Relaxed structures from a DFT study of these cases:
- an O vacancy near the interface of amorphous SiO2 on amorphous InGaZnO4
- an O vacancy with 2 N in place of 2 O beside it near the interface of amorphous SiO2 on amorphous InGaZnO4

They can include metastable forms and reference structures, such as a clean host or a free molecule. Learned potentials proposed many of the starting structures, and made any amorphous part.

A periodic cell (Ga20In20N2O147Si35Zn20, charge +2), relaxed in r2SCAN:
244
Lattice="11 0 0 0 11 0 0 0 26.3236" pbc="T T T"
O 6.899 4.534 0.048
Si 9.425 10.099 0.081
Zn 8.831 2.067 0.327
O 7.767 10.098 0.253
O 4.716 10.294 0.261
O 10.018 0.569 0.473
O 6.794 1.892 0.468
Zn 0.604 5.767 0.461
O 1.722 7.42 0.597
O 2.014 2.439 0.667
O 4.692 3.655 0.723
O 1.982 10.331 0.744
Ga 6.297 0.143 0.787
O 9.713 5.987 0.971
O 6.888 7.459 1.126
O 10.191 9.055 1.06
In 5.628 5.794 1.249
In 0.881 0.888 1.587
O 9.144 3.275 1.809
In 8.89 7.598 1.843
Zn 2.934 3.767 1.913
Ga 1.015 8.721 1.894
O 1.107 4.78 2.16
O 6.082 10.895 2.568
Ga 10.667 3.727 2.71
O 4.132 5.53 2.668
Zn 4.511 9.607 2.666
O 2.682 8.666 2.876
Zn 7.856 2.605 2.966
O 10.925 7.554 3.084
O 0.574 10.363 3.086
O 0.434 2.125 3.208
O 3.518 0.132 3.447
O 8.208 8.725 3.438
O 6.716 5.538 3.545
O 6.158 2.9 3.603
O 3.497 3.064 3.663
Zn 3.571 7.128 3.708
Zn 0.771 5.961 3.849
Zn 7.585 10.476 3.796
Ga 5.098 4.41 3.87
In 5.072 1.247 4.136
O 8.531 1.17 4.083
Ga 2.142 10.161 4.111
O 5.093 8.354 4.188
O 10.175 4.581 4.317
Zn 6.786 7.455 4.255
In 10.564 0.8 4.663
In 9.858 8.27 4.793
O 2.324 6.318 4.96
Ga 2.553 2.366 5.104
In 8.194 5.006 5.058
O 6.388 0.011 5.345
O 1.611 0.795 5.393
O 8.28 7.002 5.448
O 4.761 4.844 5.649
O 1.82 9.197 5.6
O 9.796 10.114 5.658
Zn 5.261 9.369 5.893
O 4.221 2.013 6.012
O 1.645 3.736 5.979
O 0.047 7.057 6.086
Zn 10.719 3.752 6.173
In 7.794 1.385 6.252
O 7.251 3.537 6.262
Ga 2.981 5.062 6.28
O 9.885 1.976 6.369
Ga 1.777 7.626 6.494
Ga 5.339 3.543 6.95
O 3.999 10.237 7.023
O 9.345 4.92 7.096
O 6.11 8.091 7.145
In 1.907 10.574 7.258
O 3.076 6.586 7.405
Ga 10.037 6.622 7.556
Zn 9.87 9.956 7.583
Ga 4.512 0.844 7.686
O 6.041 1.9 7.772
O 3.603 4 7.802
O 7.89 10.67 7.923
Zn 5.095 6.651 7.96
O 9.177 8.164 8.066
Ga 7.442 8.813 8.127
Ga 7.932 4.128 8.195
O 1.506 8.645 8.226
O 0.178 0.06 8.376
O 2.782 1.228 8.422
Zn 10.247 1.749 8.4
O 6.09 4.753 8.38
Ga 2.3 3.023 8.625
O 8.386 2.377 8.749
O 0.451 3.276 8.799
O 0.381 6.125 8.757
Ga 7.121 0.924 9.174
O 5.317 0.22 9.403
In 2.255 7.007 9.454
O 8.759 5.208 9.627
O 4.401 7.522 9.597
Ga 10.636 4.735 9.695
O 7.115 8.496 9.954
Zn 0.898 9.61 10.001
Zn 5.042 4.232 10.125
In 4.923 9.396 10.139
O 3.122 3.053 10.307
Ga 7.809 6.648 10.492
O 2.846 10.037 10.588
O 3.373 5.549 10.668
O 7.664 0.403 10.866
In 3.077 1.054 10.853
O 10.503 10.49 11.002
O 6.308 5.841 11.114
O 1.384 7.964 11.172
O 0.401 4.909 11.342
Ga 4.682 6.634 11.431
In 8.631 9.603 11.426
O 9.058 7.497 11.509
O 9.682 2.439 11.613
Zn 2.225 4.223 11.568
O 5.035 1.919 11.71
N 5.87 3.147 11.7
Ga 10.752 0.981 12.126
O 4.779 8.412 12.102
O 1.484 1.673 12.16
In 7.717 2.039 12.178
In 0.237 6.827 12.526
Zn 10.222 3.963 12.706
O 3.772 0.106 12.82
In 2.721 9.128 12.758
Si 4.848 1.203 13.224
O 4.404 5.84 13.221
O 7.486 9.408 13.254
O 2.236 4.423 13.537
Zn 8.615 7.289 13.517
O 9.813 10.972 13.494
O 6.328 0.812 13.57
N 9.822 5.603 13.634
O 2.136 7.106 13.623
In 5.536 4.113 13.682
O 10.284 8.371 13.659
Ga 5.86 8.644 13.653
O 1.276 10.141 13.8
O 4.232 2.426 14.111
O 10.919 2.642 14.091
Si 2.975 5.798 14.057
In 2.009 2.346 14.153
O 6.764 7.126 14.226
Si 10.767 9.8 14.198
O 8.351 2.082 14.257
Zn 7.897 0.045 14.376
O 4.324 9.024 14.619
Si 9.662 2.491 15.118
O 6.502 4.761 15.303
Si 9.777 5.395 15.323
O 3.408 5.669 15.613
Si 6.99 6.253 15.613
O 9.39 3.904 15.823
O 10.375 9.858 15.788
O 8.59 6.368 15.896
O 2.063 2.087 16.124
O 0.165 5.749 16.092
Si 4.21 9.669 16.12
O 5.567 10.554 16.244
O 10.023 1.415 16.269
O 2.922 10.6 16.329
O 8.011 10.842 16.482
Si 9.655 10.926 16.745
O 6.323 7.038 16.84
Si 2.537 0.97 17.147
O 4.448 3.736 17.061
Si 3.539 5.068 17.123
Si 6.6 0.203 17.292
O 4.236 8.547 17.264
O 6.343 1.795 17.395
Si 0.592 5.513 17.629
O 2.051 4.805 17.69
Si 5.187 7.416 17.915
O 3.851 1.393 18.024
Si 4.998 2.529 17.982
O 4.281 6.1 18.134
O 1.384 0.667 18.231
O 0.654 6.988 18.295
O 9.979 10.678 18.29
O 10.548 4.602 18.465
O 6.578 10.521 18.751
Si 0.027 0.655 19.08
O 10.246 2.061 19.174
O 5.9 8.021 19.255
O 5.376 3.094 19.45
O 2.665 8.076 19.62
Si 10.392 3.571 19.697
Si 1.203 7.392 19.742
Si 5.957 9.538 19.886
O 4.422 9.9 20.257
O 0.355 0.099 20.549
O 3.187 4.103 20.487
O 0.235 8.465 20.47
O 0.707 3.568 20.63
O 9.103 3.992 20.604
Si 4.758 3.864 20.718
O 1.35 6.082 20.669
O 5.408 5.342 20.916
Si 3.406 8.804 20.862
Si 1.805 4.613 21.128
O 6.739 9.697 21.288
Si 0.707 9.75 21.348
O 4.138 7.645 21.746
O 2.281 9.59 21.715
O 4.981 2.995 22.066
Si 5.095 6.393 22.106
Si 8.848 3.931 22.195
O 6.521 6.988 22.537
O 7.561 3.032 22.555
O 1.948 4.68 22.741
O 10.933 9.802 22.745
O 8.966 8.05 22.83
Si 6.816 10.356 22.789
O 6.115 0.813 22.877
O 10.22 3.405 22.879
O 8.623 5.407 22.869
Si 6.14 2.414 23.027
O 8.411 10.63 22.999
Si 7.967 6.848 23.202
O 4.419 5.53 23.332
Si 9.496 9.497 23.352
Si 2.993 5.002 23.92
O 6.224 9.421 23.96
Si 10.627 3.409 24.44
O 5.819 2.84 24.575
O 0.778 2.291 24.695
O 3.052 3.617 24.797
O 2.48 6.248 24.84
O 7.764 6.85 24.827
O 9.718 9.518 24.947
O 9.158 3.121 25.141
O 10.954 4.858 25.122
O 2.994 8.991 25.134
O 3.006 0.846 25.154
Si 2.263 2.309 25.373
In 6.322 8.316 25.634
In 8.768 5.177 25.693
Si 2.936 7.486 25.795
Si 3.17 10.41 25.943
Si 5.952 3.205 26.147
O 4.491 7.196 26.27

A periodic cell (Ga20In20N2O147Si35Zn20, charge +2), relaxed in r2SCAN:
244
Lattice="11 0 0 0 11 0 0 0 26.3236" pbc="T T T"
Si 9.322 10.081 0.112
O 4.757 10.287 0.116
O 7.632 9.969 0.226
O 9.79 0.55 0.43
O 6.744 1.893 0.392
Zn 8.87 2.147 0.537
O 1.577 7.491 0.512
O 4.67 3.743 0.561
Zn 0.483 5.803 0.554
O 2.185 2.524 0.739
Ga 6.291 0.167 0.751
O 2.101 10.424 0.842
In 5.421 5.788 0.895
O 9.574 6.043 0.964
O 6.63 7.477 1.16
O 10.027 9.056 1.186
In 8.629 7.579 1.85
Ga 0.945 8.754 1.865
Zn 3.046 3.887 1.978
O 9.105 3.279 2.085
In 1.946 1.029 2.206
O 1.12 4.768 2.177
O 6.08 10.825 2.531
O 4.344 5.422 2.681
Zn 4.665 9.399 2.694
Ga 10.735 3.65 2.804
O 2.782 8.47 2.819
O 0.023 7.515 3.076
O 6.026 2.867 3.183
O 0.751 10.245 3.188
O 0.482 2.05 3.305
Zn 7.886 2.552 3.332
O 3.546 10.951 3.37
O 3.183 2.54 3.461
O 8.171 8.57 3.62
Zn 3.727 7.007 3.738
Ga 5.601 4.542 3.795
Zn 7.51 10.349 3.821
O 7.067 5.654 3.892
Zn 0.862 5.945 3.858
In 5.074 1.234 4.052
Ga 2.296 9.822 4.125
O 8.569 0.952 4.16
O 5.178 8.265 4.307
O 10.376 4.581 4.428
In 10.648 0.649 4.609
In 9.98 8.235 4.73
Zn 6.897 7.44 4.801
O 2.456 6.185 4.957
Ga 2.556 2.201 5.179
O 6.32 10.946 5.326
In 8.441 4.952 5.369
O 1.687 0.583 5.467
O 4.827 4.62 5.462
O 7.302 3.218 5.628
O 2.635 9.07 5.716
O 10 10.008 5.721
O 8.639 6.973 5.827
O 4.226 1.806 5.963
Zn 5.164 9.383 5.981
O 0.256 7.157 6.058
O 1.835 3.602 6.161
Zn 10.892 3.701 6.198
In 7.935 1.258 6.301
O 10.107 1.896 6.283
Ga 3.169 4.961 6.261
Ga 1.99 7.541 6.479
Ga 5.681 3.575 6.795
O 6.262 8.018 7.015
O 9.582 4.806 7.262
In 2.108 10.536 7.291
O 3.223 6.478 7.414
Ga 10.057 6.671 7.398
O 4.26 10.158 7.548
O 6.201 1.915 7.625
Zn 9.944 9.979 7.629
Ga 4.62 0.968 7.725
O 3.955 3.98 7.781
O 6.577 4.942 7.796
Zn 5.291 6.541 7.989
O 7.919 10.643 7.974
Ga 7.56 8.758 8.07
O 9.332 8.2 8.2
O 1.64 8.646 8.179
Zn 10.52 1.785 8.257
O 0.34 0.029 8.405
O 2.866 1.326 8.441
O 8.64 2.27 8.451
Ga 2.555 3.162 8.603
Ga 7.911 3.999 8.732
O 0.444 6.21 8.691
O 0.699 3.289 8.896
Ga 7.15 1.174 9.246
In 2.301 7.036 9.417
O 4.517 7.531 9.536
O 5.309 0.506 9.6
Ga 10.741 4.787 9.559
O 8.868 5.194 9.821
In 4.744 9.532 9.789
O 7.21 8.375 9.902
Zn 0.86 9.618 9.889
O 6.878 3.039 10.052
O 3.341 3.14 10.41
O 2.76 10.076 10.492
Ga 7.802 6.585 10.587
In 2.994 1.105 10.75
Zn 5.241 3.721 10.82
O 3.195 5.794 10.812
O 7.757 0.491 10.881
O 10.446 10.431 10.929
O 6.244 5.722 11.049
O 1.292 8.071 11.104
In 8.541 9.582 11.164
O 0.398 4.956 11.299
Ga 4.711 6.693 11.422
O 9.713 2.503 11.552
Zn 2.244 4.304 11.557
O 8.992 7.444 11.7
Ga 10.678 0.945 11.985
In 7.683 2.295 11.966
O 4.752 8.539 12.017
O 1.371 1.72 12.102
In 0.149 6.948 12.427
O 3.871 0.426 12.477
N 5.696 2.691 12.547
Zn 10.392 3.926 12.611
In 2.712 9.152 12.663
O 7.591 9.509 13.058
O 4.397 5.735 13.198
Si 4.916 1.315 13.317
O 9.896 0.103 13.493
O 2.213 4.35 13.529
O 2.088 7.075 13.499
N 10.003 5.503 13.574
Ga 5.741 9.197 13.559
Zn 8.488 7.847 13.658
O 10.361 8.448 13.746
O 1.337 10.246 13.758
O 5.954 0.196 13.866
Si 2.933 5.784 13.959
O 8.187 2.123 14.145
In 1.901 2.23 14.142
O 10.779 2.815 14.148
Zn 7.895 0.161 14.158
In 5.281 4.003 14.175
Si 10.829 9.925 14.202
O 6.526 7.59 14.295
O 4.057 2.199 14.426
O 4.067 9.228 14.504
Si 9.439 2.597 15.079
O 6.446 5.069 15.349
Si 9.691 5.453 15.268
O 8.556 6.632 15.449
O 3.34 5.688 15.535
Si 6.872 6.584 15.523
O 9.079 4.035 15.727
O 10.392 10.046 15.777
O 1.743 1.98 16.118
O 0.014 5.739 16.131
Si 4.002 9.643 16.087
O 9.767 1.56 16.263
O 5.394 10.415 16.37
O 7.894 10.827 16.398
O 2.736 10.551 16.471
Si 9.517 0.027 16.707
O 4.375 3.733 16.869
O 6.45 7.215 16.933
Si 3.495 5.094 17.043
O 4.056 8.354 17.05
Si 6.491 0.17 17.24
Si 2.345 0.966 17.192
O 6.193 1.768 17.242
O 2.013 4.834 17.629
Si 0.534 5.509 17.648
Si 5.133 7.45 17.85
Si 4.889 2.543 17.866
O 3.683 1.485 17.973
O 4.34 6.048 18.038
O 0.614 6.995 18.279
O 9.823 10.764 18.251
O 1.248 0.735 18.353
O 10.508 4.581 18.483
O 6.538 10.609 18.751
Si 10.85 0.676 19.139
O 5.729 8.122 19.204
O 10.068 2.084 19.271
O 5.318 3.171 19.29
O 2.632 8.127 19.59
Si 1.195 7.39 19.724
Si 10.314 3.596 19.758
Si 5.889 9.617 19.865
O 4.364 9.997 20.274
O 3.125 3.969 20.434
O 0.199 8.4 20.495
O 0.12 0.032 20.581
O 0.653 3.537 20.642
Si 4.716 3.868 20.619
O 1.402 6.035 20.566
O 9.101 4.126 20.709
O 5.239 5.393 20.816
Si 3.352 8.872 20.845
Si 1.787 4.565 21.088
O 6.73 9.713 21.23
Si 0.605 9.714 21.37
O 4.087 7.711 21.728
O 2.199 9.647 21.669
O 5.053 3.001 21.936
Si 5.011 6.42 22.049
Si 8.849 3.951 22.299
O 6.488 6.928 22.417
O 7.597 2.982 22.558
O 1.915 4.685 22.688
O 6.099 0.803 22.822
O 8.907 7.997 22.849
O 10.886 9.712 22.796
Si 6.783 10.336 22.75
Si 6.143 2.401 22.964
O 10.214 3.43 22.985
O 8.372 10.569 23.043
O 8.538 5.377 23.073
Si 7.848 6.858 23.239
O 4.359 5.562 23.289
Si 9.445 9.428 23.419
O 6.123 9.363 23.838
Si 2.921 5.057 23.882
O 5.771 2.853 24.486
Si 10.611 3.429 24.56
O 2.364 6.351 24.704
O 0.769 2.337 24.826
O 2.989 3.703 24.791
O 7.569 6.918 24.847
O 9.651 9.39 25.012
O 2.851 9.094 25.086
O 3.02 0.921 25.167
O 10.938 4.914 25.172
O 9.159 3.159 25.28
Si 2.275 2.374 25.441
In 8.73 5.251 25.608
In 6.193 8.455 25.638
Si 2.77 7.572 25.692
Si 3.163 10.47 25.924
Si 5.961 3.201 26.056
O 4.324 7.266 26.159
O 6.895 4.538 26.276

A periodic cell (Ga20In20N2O147Si35Zn20), relaxed in r2SCAN:
244
Lattice="11 0 0 0 11 0 0 0 26.3236" pbc="T T T"
Si 9.315 10.071 0.098
O 4.767 10.3 0.067
O 7.625 9.966 0.208
O 9.777 0.55 0.359
O 6.735 1.89 0.383
O 4.656 3.748 0.547
O 1.567 7.497 0.515
Zn 8.861 2.143 0.57
Zn 0.479 5.799 0.564
Ga 6.286 0.165 0.749
O 2.181 2.531 0.727
O 2.124 10.451 0.832
In 5.413 5.786 0.917
O 9.574 6.048 0.958
O 6.655 7.453 1.139
O 10.019 9.062 1.182
In 8.649 7.571 1.882
Ga 0.938 8.736 1.907
Zn 3.011 3.897 1.998
O 9.062 3.279 2.103
In 1.943 1.033 2.209
O 1.094 4.764 2.175
O 6.066 10.805 2.516
O 4.314 5.419 2.678
Zn 4.642 9.397 2.726
Ga 10.703 3.645 2.808
O 2.743 8.477 2.832
O 5.993 2.862 3.147
O 10.974 7.501 3.079
O 0.741 10.247 3.174
O 0.444 2.032 3.266
O 3.151 2.529 3.449
Zn 7.865 2.576 3.411
O 3.543 10.947 3.373
O 8.154 8.57 3.623
Ga 5.577 4.53 3.792
Zn 3.685 7.009 3.759
Zn 7.498 10.348 3.824
O 7.038 5.65 3.875
Zn 0.817 5.935 3.904
In 5.075 1.23 4.059
O 8.564 0.936 4.158
Ga 2.27 9.857 4.16
O 5.154 8.249 4.291
O 10.348 4.578 4.417
In 10.639 0.652 4.619
Zn 6.874 7.436 4.821
In 9.956 8.226 4.761
O 2.432 6.165 4.951
Ga 2.554 2.19 5.185
O 6.301 10.934 5.311
O 1.701 0.555 5.443
In 8.409 4.954 5.377
O 4.802 4.605 5.452
O 7.294 3.191 5.56
O 2.614 9.041 5.715
O 10.029 9.997 5.731
O 8.606 6.97 5.808
O 4.227 1.816 5.953
Zn 5.134 9.377 5.971
O 1.811 3.602 6.115
O 0.237 7.119 6.058
Zn 10.877 3.7 6.211
In 7.951 1.255 6.32
O 10.111 1.9 6.268
Ga 3.144 4.954 6.265
Ga 1.959 7.539 6.534
Ga 5.647 3.557 6.789
O 6.252 8.011 6.973
O 9.556 4.802 7.222
In 2.115 10.511 7.321
O 3.217 6.462 7.41
Ga 10.06 6.642 7.433
O 4.254 10.155 7.521
O 6.194 1.914 7.603
Ga 4.625 0.945 7.743
O 6.576 4.932 7.745
Zn 9.967 9.951 7.657
O 3.93 3.96 7.769
O 7.938 10.656 7.926
Zn 5.271 6.549 7.983
Ga 7.533 8.791 8.037
O 9.29 8.175 8.178
O 1.621 8.611 8.177
Zn 10.521 1.778 8.273
O 0.354 0.03 8.376
O 2.872 1.318 8.439
O 8.628 2.269 8.429
Ga 2.557 3.147 8.644
Ga 7.905 4.006 8.729
O 0.454 6.182 8.689
O 0.699 3.296 8.896
Ga 7.15 1.203 9.26
In 2.302 7.042 9.473
O 4.5 7.525 9.531
O 5.329 0.498 9.576
Ga 10.765 4.791 9.637
O 8.88 5.218 9.771
O 7.118 8.502 9.857
In 4.879 9.5 9.891
O 6.861 3.062 10.033
Zn 0.893 9.651 9.973
O 3.352 3.109 10.418
Ga 7.833 6.66 10.518
O 2.833 10.048 10.485
In 3.016 1.072 10.774
Zn 5.226 3.678 10.838
O 3.241 5.741 10.814
O 7.739 0.509 10.888
O 10.48 10.575 10.91
O 6.31 5.775 11.021
O 1.337 8.07 11.148
In 8.612 9.642 11.181
O 0.437 4.988 11.335
Ga 4.74 6.663 11.416
O 9.708 2.6 11.532
O 9.092 7.569 11.456
Zn 2.234 4.268 11.583
Ga 10.695 1.078 11.996
In 7.716 2.326 11.968
O 4.805 8.509 12.032
O 1.434 1.749 12.099
O 3.939 0.4 12.477
In 0.183 6.924 12.476
N 5.729 2.682 12.562
Zn 10.236 4.098 12.687
In 2.746 9.128 12.672
O 7.647 9.431 13.056
O 4.457 5.733 13.214
Si 4.958 1.296 13.344
O 9.932 0.136 13.467
O 2.144 7.073 13.525
Zn 8.562 7.567 13.509
O 2.273 4.356 13.553
N 9.735 5.744 13.578
Ga 5.834 9.119 13.582
O 10.358 8.495 13.665
O 1.377 10.239 13.763
O 5.998 0.172 13.891
Si 2.991 5.781 13.973
Zn 7.946 0.128 14.085
O 8.217 2.096 14.143
O 10.819 2.774 14.104
In 1.913 2.277 14.163
In 5.367 3.997 14.183
Si 10.846 9.939 14.158
O 6.65 7.504 14.298
O 4.091 2.181 14.447
O 4.139 9.179 14.519
Si 9.499 2.585 15.044
Si 9.643 5.505 15.255
O 6.414 5.068 15.463
O 3.371 5.697 15.558
Si 6.92 6.574 15.616
O 9.128 4.02 15.676
O 10.404 10.049 15.741
O 8.547 6.584 15.827
O 0.04 5.712 16.076
Si 4.009 9.648 16.08
O 1.782 2.049 16.157
O 9.784 1.556 16.262
O 5.406 10.387 16.413
O 2.762 10.607 16.401
O 7.908 10.814 16.428
Si 9.534 0.022 16.679
O 4.371 3.733 16.925
O 6.334 7.307 16.919
Si 3.49 5.093 17.056
O 3.951 8.4 17.102
Si 6.511 0.163 17.248
Si 2.371 0.99 17.18
O 6.203 1.762 17.256
O 2.003 4.833 17.633
Si 0.522 5.507 17.593
Si 4.901 2.531 17.883
Si 5.049 7.486 17.86
O 3.705 1.465 18.005
O 4.294 6.068 18.073
O 9.856 10.748 18.226
O 1.285 0.705 18.348
O 0.608 6.991 18.254
O 10.504 4.594 18.47
O 6.534 10.623 18.778
Si 10.876 0.663 19.106
O 10.104 2.078 19.247
O 5.662 8.141 19.225
O 5.335 3.148 19.319
O 2.615 8.15 19.584
Si 10.321 3.594 19.726
Si 1.187 7.391 19.693
Si 5.862 9.633 19.872
O 4.343 10.023 20.31
O 3.122 3.957 20.441
O 1.419 6.047 20.549
O 0.184 8.39 20.479
O 0.122 0.026 20.563
O 0.644 3.556 20.639
Si 4.714 3.858 20.625
O 9.095 4.091 20.688
O 5.229 5.385 20.821
Si 3.335 8.878 20.846
Si 1.784 4.577 21.075
O 6.71 9.71 21.238
Si 0.586 9.705 21.354
O 4.066 7.708 21.723
O 2.175 9.633 21.68
O 5.042 3 21.952
Si 4.997 6.422 22.042
Si 8.842 3.934 22.278
O 6.474 6.932 22.403
O 7.593 2.962 22.549
O 1.907 4.711 22.677
O 6.084 0.796 22.837
O 8.894 7.987 22.828
O 10.859 9.709 22.776
Si 6.764 10.326 22.757
Si 6.137 2.395 22.971
O 10.2 3.422 22.985
O 8.521 5.366 23.028
O 8.353 10.558 23.052
Si 7.838 6.843 23.219
O 4.351 5.571 23.289
Si 9.428 9.413 23.413
O 6.108 9.344 23.837
Si 2.909 5.07 23.878
O 5.772 2.86 24.487
Si 10.596 3.432 24.563
O 2.361 6.364 24.705
O 0.763 2.345 24.817
O 2.978 3.711 24.775
O 7.565 6.899 24.825
O 9.639 9.353 25.003
O 3.016 0.933 25.139
O 2.844 9.1 25.084
O 10.93 4.921 25.162
O 9.154 3.161 25.296
Si 2.268 2.382 25.434
In 8.719 5.25 25.623
In 6.196 8.448 25.645
Si 2.764 7.582 25.702
Si 3.169 10.485 25.91
Si 5.954 3.202 26.062
O 4.316 7.271 26.172
O 6.886 4.538 26.281

A periodic cell (Ga20In20N2O147Si35Zn20, charge +3, net moment 1 μB), relaxed in r2SCAN:
244
Lattice="11 0 0 0 11 0 0 0 26.3236" pbc="T T T"
O 6.908 4.549 0.088
Si 9.435 10.109 0.08
O 7.774 10.109 0.227
O 4.732 10.287 0.208
Zn 8.841 2.087 0.339
O 10.023 0.578 0.492
O 6.787 1.902 0.457
Zn 0.575 5.761 0.457
O 1.692 7.418 0.581
O 2.008 2.437 0.661
O 4.682 3.681 0.722
Ga 6.298 0.15 0.762
O 2.007 10.323 0.755
O 9.682 6 0.951
O 6.825 7.497 1.137
O 10.175 9.061 1.076
In 5.582 5.816 1.207
In 0.897 0.871 1.583
O 9.175 3.259 1.848
In 8.842 7.603 1.811
Zn 2.94 3.745 1.916
Ga 1.016 8.697 1.891
O 1.117 4.769 2.147
O 6.088 10.86 2.54
Ga 10.708 3.692 2.731
O 4.16 5.524 2.69
Zn 4.542 9.557 2.68
O 2.701 8.623 2.871
Zn 7.874 2.579 2.981
O 10.95 7.53 3.083
O 0.599 10.331 3.096
O 0.486 2.097 3.226
O 3.547 0.093 3.454
O 6.145 2.863 3.538
O 8.209 8.68 3.453
O 6.761 5.507 3.601
O 3.477 3.064 3.689
Zn 3.58 7.1 3.745
Zn 0.809 5.947 3.821
Zn 7.592 10.438 3.756
Ga 5.143 4.396 3.855
O 8.557 1.117 4.062
In 5.1 1.211 4.123
Ga 2.173 10.109 4.103
O 5.108 8.318 4.219
Zn 6.803 7.414 4.312
O 10.272 4.542 4.363
In 10.596 0.755 4.646
In 9.877 8.237 4.777
O 2.34 6.227 4.991
Ga 2.598 2.305 5.122
In 8.267 4.978 5.059
O 6.41 10.973 5.324
O 1.648 0.74 5.399
O 8.331 6.974 5.482
O 4.79 4.785 5.645
O 1.997 9.134 5.617
O 9.862 10.072 5.667
Zn 5.275 9.354 5.906
O 4.268 1.967 6.021
O 0.084 7.087 6.117
In 7.837 1.323 6.223
O 7.305 3.458 6.202
O 1.759 3.6 6.232
Zn 10.778 3.711 6.217
O 9.923 1.936 6.335
Ga 3.057 5.016 6.313
Ga 1.828 7.571 6.513
Ga 5.441 3.496 6.898
O 9.383 4.9 7.08
O 6.165 8.067 7.127
O 4.085 10.179 7.144
In 1.967 10.525 7.243
O 3.126 6.528 7.429
Ga 10.067 6.603 7.563
Zn 9.909 9.918 7.588
Ga 4.544 0.825 7.733
O 6.077 1.856 7.78
O 3.749 3.942 7.917
O 7.906 10.649 7.907
Zn 5.191 6.631 7.971
O 9.215 8.14 8.117
Ga 7.48 8.793 8.119
Ga 7.982 4.117 8.181
Zn 10.245 1.691 8.345
O 6.18 4.784 8.271
O 1.599 8.622 8.276
O 0.23 0.03 8.353
O 2.791 1.185 8.399
Ga 2.234 2.975 8.453
O 8.414 2.363 8.716
O 0.396 3.256 8.706
O 0.435 6.103 8.756
Ga 7.145 0.917 9.156
O 5.307 0.263 9.542
In 2.328 6.946 9.476
O 8.815 5.194 9.601
O 4.458 7.469 9.618
Ga 10.672 4.698 9.675
Zn 4.74 4.138 9.777
O 7.123 8.494 9.954
Zn 0.891 9.521 9.966
O 2.906 3.015 10.218
In 4.96 9.354 10.164
Ga 7.867 6.587 10.496
O 3.423 5.481 10.701
O 7.806 0.427 10.805
In 2.993 1.065 10.831
O 2.955 10.028 10.826
O 10.425 10.358 10.863
N 5.791 2.986 11.18
O 6.423 5.793 11.174
O 1.428 7.948 11.177
O 0.423 4.889 11.324
In 8.553 9.541 11.372
O 9.582 2.524 11.547
Ga 4.788 6.487 11.483
O 9.089 7.472 11.512
Zn 2.233 4.14 11.617
Ga 10.517 0.937 11.824
O 1.243 1.552 11.945
O 4.771 2.394 11.86
In 7.634 2.11 12.077
O 4.796 8.297 12.144
In 0.223 6.803 12.461
Zn 10.307 3.944 12.718
In 2.695 9.028 12.788
O 3.523 0.671 13.117
O 6.252 0.678 13.102
Si 4.898 1.474 13.321
O 4.479 5.696 13.304
O 7.481 9.323 13.27
O 9.738 10.972 13.34
O 2.245 4.303 13.53
Zn 8.637 7.297 13.525
N 9.859 5.619 13.617
O 2.16 7.03 13.605
O 10.361 8.392 13.615
Ga 5.849 8.558 13.684
O 1.256 10.267 13.803
In 1.717 1.569 14.015
Si 2.953 5.675 13.989
O 10.825 2.567 14.069
Si 10.704 9.863 14.114
Zn 7.777 0.068 14.239
O 8.198 2.069 14.222
O 6.798 7.125 14.419
O 4.87 2.494 14.524
O 4.264 9.092 14.56
In 5.345 4.381 14.782
Si 9.537 2.516 15.063
Si 9.867 5.427 15.3
O 3.488 5.572 15.577
O 9.303 3.966 15.716
O 10.303 9.96 15.691
O 2.166 2.029 15.905
Si 7.24 6.532 15.905
O 8.858 6.575 15.936
O 6.723 5.029 15.998
O 0.289 5.622 16.066
Si 4.17 9.706 16.089
O 5.489 10.652 16.165
O 9.877 1.483 16.259
O 2.843 10.554 16.372
O 7.928 10.835 16.439
Si 9.563 10.971 16.696
O 4.47 3.768 17.034
Si 2.502 1.003 17.078
O 6.636 7.47 17.055
Si 3.583 5.13 17.167
O 4.288 8.569 17.211
Si 6.537 0.222 17.256
O 6.32 1.82 17.391
Si 0.618 5.503 17.639
O 2.13 4.902 17.781
O 3.796 1.443 17.977
Si 4.979 2.536 17.986
O 4.482 6.153 18.024
Si 5.295 7.55 17.958
O 1.284 0.845 18.11
O 9.941 10.704 18.224
O 0.61 6.993 18.27
O 10.581 4.561 18.438
O 6.455 10.54 18.711
Si 10.973 0.696 19.023
O 10.144 2.066 19.212
O 5.329 3.115 19.444
O 5.81 8.091 19.394
O 2.629 8.076 19.613
Si 10.365 3.578 19.707
Si 1.156 7.398 19.728
Si 5.878 9.636 19.939
O 4.336 9.965 20.307
O 0.394 0.09 20.441
O 0.177 8.463 20.444
O 3.158 4.129 20.471
O 0.691 3.548 20.624
O 9.099 4.074 20.608
O 1.292 6.074 20.637
Si 4.726 3.892 20.723
O 5.373 5.37 20.899
Si 3.351 8.812 20.873
Si 1.77 4.617 21.12
Si 0.653 9.761 21.305
O 6.704 9.84 21.299
O 2.205 9.559 21.727
O 4.093 7.661 21.753
O 4.954 3.025 22.066
Si 5.065 6.417 22.1
Si 8.828 3.98 22.199
O 7.534 3.077 22.529
O 6.496 7.015 22.513
O 1.925 4.692 22.727
O 10.842 9.889 22.67
O 8.924 8.096 22.845
Si 6.763 10.417 22.835
O 10.193 3.432 22.877
O 8.6 5.443 22.907
O 6.071 0.872 22.951
Si 6.119 2.473 23.041
O 8.351 10.673 23.09
Si 7.926 6.891 23.211
O 4.397 5.543 23.322
Si 9.459 9.542 23.365
Si 2.971 5.009 23.908
O 6.145 9.431 23.944
Si 10.606 3.418 24.438
O 5.815 2.931 24.578
O 0.757 2.3 24.691
O 3.031 3.624 24.785
O 2.447 6.254 24.819
O 7.706 6.888 24.834
O 9.771 9.544 24.947
O 2.989 0.85 25.145
O 9.137 3.131 25.142
O 10.933 4.87 25.114
O 2.968 8.996 25.116
Si 2.246 2.313 25.364
In 6.258 8.357 25.637
In 8.747 5.204 25.654
Si 2.898 7.491 25.773
Si 3.169 10.411 25.925
Si 5.955 3.232 26.16
O 4.45 7.2 26.253
